Relaxed structures from a DFT study of these cases:
- a Si dangling bond (backed by two Ge and one Si) with Al in place of the Si near the interface of HfO2/SiO2 on Si0.75Ge0.25(001) strained to Si
- a Si dangling bond (backed by two Ge and one Si) near the interface of HfO2/SiO2 on Si0.75Ge0.25(001) strained to Si

They can include metastable forms and reference structures, such as a clean host or a free molecule. Learned potentials proposed many of the starting structures, and made any amorphous part.

A periodic cell (AlGe22H3Hf33O130Si99, charge -2), relaxed in HSE06:
288
Lattice="10.8885 0 0 0 10.8885 0 1.0626 -0.3853 38.1647" pbc="T T T"
O 2.916 2.694 0.15
O 8.312 8.106 0.159
Si 9.47 9.24 0.224
Al 9.122 3.534 0.318
Si 4.102 3.803 0.267
Si 2.016 7.026 0.311
Si 4.093 9.359 0.334
Si 1.696 1.647 0.41
Si 7.212 6.942 0.413
Si 7.47 1.689 0.501
Si 0.249 8.1 1.515
Ge 2.886 -0.003 1.641
Si 3.087 5.457 1.649
Si 8.508 -0.006 1.673
Ge 0.093 2.734 1.681
Si 5.701 2.698 1.655
Ge 8.333 5.36 1.712
Ge 5.605 8.132 1.652
Si 4.319 1.348 3.008
Ge 1.563 4.144 2.983
Si 9.801 6.752 2.967
Si 1.525 9.469 3.004
Ge 7.037 9.552 3.004
Si 9.806 1.284 3.134
Si 6.953 4.064 3.119
Si 4.347 6.757 3.124
Si 5.641 -0.002 4.404
Ge 2.931 2.707 4.386
Si 8.377 2.682 4.405
Si 0.213 5.461 4.418
Ge 8.419 8.11 4.378
Si 2.924 8.15 4.387
Si 5.669 5.417 4.515
Si 0.256 10.82 4.468
Si 7.01 1.341 5.75
Si 1.588 1.329 5.816
Si 4.27 4.072 5.796
Si 9.749 4.059 5.775
Si 1.571 6.803 5.754
Si 7.049 6.781 5.835
Si 4.297 9.509 5.781
Si 9.752 9.493 5.781
Ge 8.372 -0.024 7.145
Ge 5.63 2.681 7.14
Si 2.975 0.008 7.169
Si 0.215 2.699 7.165
Ge 2.914 5.446 7.169
Si 8.424 5.43 7.174
Ge 11.08 8.112 7.165
Si 5.668 8.154 7.172
Si 9.747 1.341 8.535
Ge 7.009 4.083 8.543
Si 4.324 6.787 8.55
Ge 1.578 9.532 8.541
Si 4.304 1.339 8.584
Si 1.549 4.07 8.552
Si 9.733 6.765 8.597
Si 7.018 9.504 8.561
Si 5.699 -0.003 9.931
Si 11.046 -0.031 9.91
Si 2.958 2.761 9.899
Si 5.639 5.435 9.942
Si 11.103 5.416 9.949
Si 8.37 8.152 9.939
Ge 8.364 2.666 9.956
Ge 2.971 8.145 9.958
Si 1.56 1.365 11.128
Si 9.707 4.085 11.283
Si 1.567 6.776 11.326
Si 6.989 6.8 11.279
Si 4.38 9.536 11.286
Si 9.702 9.513 11.348
Si 7.004 1.311 11.399
Si 4.315 4.084 11.355
Ge 2.966 0.081 12.508
Ge 11.061 2.627 12.541
Ge 8.335 5.447 12.687
Si 2.986 5.509 12.699
Si 11.1 8.149 12.676
Ge 5.689 8.163 12.741
Si 8.342 -0.056 12.793
Si 5.663 2.703 12.76
Ge 1.568 4.047 13.875
Si 1.648 9.566 13.87
Si 4.29 1.307 14.078
Si 9.767 1.289 14.062
Si 9.743 6.822 14.071
Si 6.983 4.078 14.155
Si 4.242 6.89 14.182
Ge 7.039 9.491 14.341
Si 2.639 2.478 15.228
Si 10.913 5.181 15.218
Si 0.548 0.149 15.287
Si 8.704 2.939 15.315
Si 3.263 8.75 15.346
Si 5.844 5.737 15.443
Si 5.061 10.39 15.389
Si 8.256 7.806 15.62
O 1.568 1.349 15.72
O 9.811 4.071 15.774
O 7.071 6.721 15.885
H 0.782 5.785 16.333
O 3.045 3.276 16.579
O 8.167 2.177 16.658
O 11.198 10.227 16.697
H 5.301 -0.077 16.799
O 2.489 8.647 16.822
O 5.111 5.39 16.857
O 8.908 8.06 17.108
Si 1.286 9.356 17.675
O 6.468 3.541 18.028
Si 2.578 3.367 18.123
Si 7.851 2.71 18.154
O 1.061 3.975 18.235
O 10.037 5.907 18.157
Si 5.308 4.64 18.267
Si 9.794 7.495 18.355
O 11.231 8.236 18.359
O 9.216 3.47 18.627
O 2.652 1.896 18.752
O 3.82 4.203 18.774
Si 10.493 4.486 18.811
O 1.957 10.263 18.831
O 7.438 1.506 19.121
O 5.937 5.564 19.432
Si 2.044 0.748 19.696
O 9.019 7.76 19.774
O 11.425 1.245 20.049
O 6.63 10.086 20.134
Si 7.502 0.551 20.414
O 10.701 4.721 20.377
O 9.097 0.264 20.596
O 2.906 0.578 21.037
Si 6.367 5.204 20.957
Si 10.358 1.034 21.221
O 7.802 4.537 21.222
Si 9.187 8.004 21.375
Hf 5.965 8.818 21.481
O 5.252 4.191 21.585
O 6.371 6.682 21.636
O 7.045 1.215 21.8
O 3.215 5.777 21.819
O 10.354 8.956 21.753
O 4.111 8.237 21.925
O 10.006 2.424 22.043
Hf 9.686 4.468 21.995
O 9.298 6.586 22.206
O 7.846 8.58 22.183
O 2.846 3.159 22.324
O 1.531 7.72 22.31
Si 3.863 4.395 22.353
O 10.997 0.287 22.504
Si 3 7.22 22.505
O 5.368 10.29 22.747
Hf 3.134 1.053 22.955
O 11.257 4.813 23.292
Hf 0.681 9.256 23.293
O 2.579 9.968 23.437
Hf 7.564 6.673 23.476
Hf 6.562 0.869 23.704
O 4.884 1.971 23.739
O 1.565 1.83 23.861
O 3.813 4.636 24
O 6.447 5.051 23.955
Hf 10.416 1.553 24.133
O 8.833 4.895 24.081
O 8.386 2.006 24.151
O 3.351 7.26 24.173
O 5.86 7.662 24.151
Hf 1.821 3.846 24.335
Hf 4.419 9.239 24.318
O 11.452 7.86 24.817
Hf 10.409 6.07 24.867
O 8.718 7.488 24.905
O 10.627 10.623 24.9
Hf 5.025 5.956 25.136
O 6.193 10.19 25.067
O 3.691 0.358 25.207
Hf 7.469 3.643 25.159
O 10.995 3.077 25.406
O 1.363 5.514 25.585
O 6.561 1.712 25.686
Hf 4.524 2.221 25.882
O 2.699 3.029 26.041
O 5.56 4.041 26.052
Hf 2.14 7.336 26.18
O 3.698 8.798 26.195
O 6.677 6.31 26.443
O 9.773 6.046 26.72
O 3.738 6.052 26.652
O 8.569 9.822 26.662
Hf 6.787 -0.2 26.948
Hf 8.289 7.629 26.924
O 1.435 0.788 26.999
O 7.97 3.809 27.032
O 1.282 9.151 27.024
Hf 10.491 10.439 26.971
Hf 2.994 10.497 27.082
O 9.901 1.473 27.203
Hf 0.921 2.728 27.336
O 4.68 0.913 27.493
O 6.493 8.853 27.725
Hf 6.514 4.965 28.053
O 9.979 8.022 28.114
O 1.928 6.917 28.215
O 7.239 1.193 28.345
O 10.386 3.95 28.265
Hf 8.86 2.561 28.545
O 2.233 3.807 28.478
O 4.892 3.72 28.581
O 8.024 6.256 28.635
Hf 3.374 5.481 28.662
Hf 9.968 5.904 28.882
O 5.21 6.424 28.984
O 2.768 9.753 29.033
O 10.614 10.369 29.034
Hf 0.835 8.568 29.135
Hf 5.59 1.958 29.387
O 0.91 1.894 29.485
O 7.275 3.523 29.529
Hf 5.759 8.357 29.561
O 5.403 10.505 29.81
O 3.711 1.538 30.036
O 11.064 7.016 30.233
O 9.264 1.907 30.394
Hf 2.323 2.99 30.375
O 2.902 5.114 30.541
O 9.572 4.814 30.645
O 7.358 8.21 30.55
Hf 3.617 10.4 30.694
Hf 10.871 0.53 30.756
O 4.391 8.492 31.045
O 0.895 9.402 31.043
O 5.77 2.578 31.384
Hf 7.939 3.28 31.616
O 0.97 3.728 31.75
O 1.923 0.883 31.768
Si 10.451 4.547 31.992
O 6.982 4.988 32.136
Si 7.694 8.413 32.118
O 3.419 3.394 32.273
Hf 11.144 7.894 32.298
O 9.826 0.107 32.397
O 2.365 7.214 32.421
O 9.164 7.875 32.352
O 7.43 9.949 32.487
Hf 2.378 5.183 32.616
O 7.687 1.666 32.734
Si 4.781 2.639 32.679
O 11.172 5.832 32.69
O 3.205 9.854 32.836
O 9.453 3.689 32.865
O 6.505 7.603 32.949
O 4.24 1.131 33.001
Si 8.366 0.265 33.074
Hf 4.038 7.93 33.124
Si 2.735 0.487 33.151
Si 6.382 5.942 33.248
O 4.73 5.977 33.155
O 5.408 3.318 34.02
O 11.186 8.69 34.113
O 1.95 0.768 34.489
O 2.408 5.226 34.567
O 7.243 5.778 34.626
O 8.29 0.058 34.691
O 3.403 7.63 34.986
O 9.284 7.384 35.398
O 11.664 2.824 35.537
O 9.672 4.817 35.509
Si 10.749 8.101 35.542
O 6.27 1.561 35.645
O 3.573 2.441 35.562
O 8.909 2.402 35.574
Si 5.175 2.759 35.554
Si 8.528 5.963 35.624
Si 2.447 6.454 35.608
Si 2.061 1.841 35.715
Si 7.869 1.183 35.771
O 11.843 6.982 35.937
Si 10.153 3.352 36.095
O 5.493 3.733 36.831
O 10.782 9.177 36.793
O 2.069 0.994 37.101
O 2.884 5.86 37.062
O 7.858 5.965 37.115
O 8.022 0.583 37.259
H 5.789 9.562 37.293
O 4.021 7.896 38.032
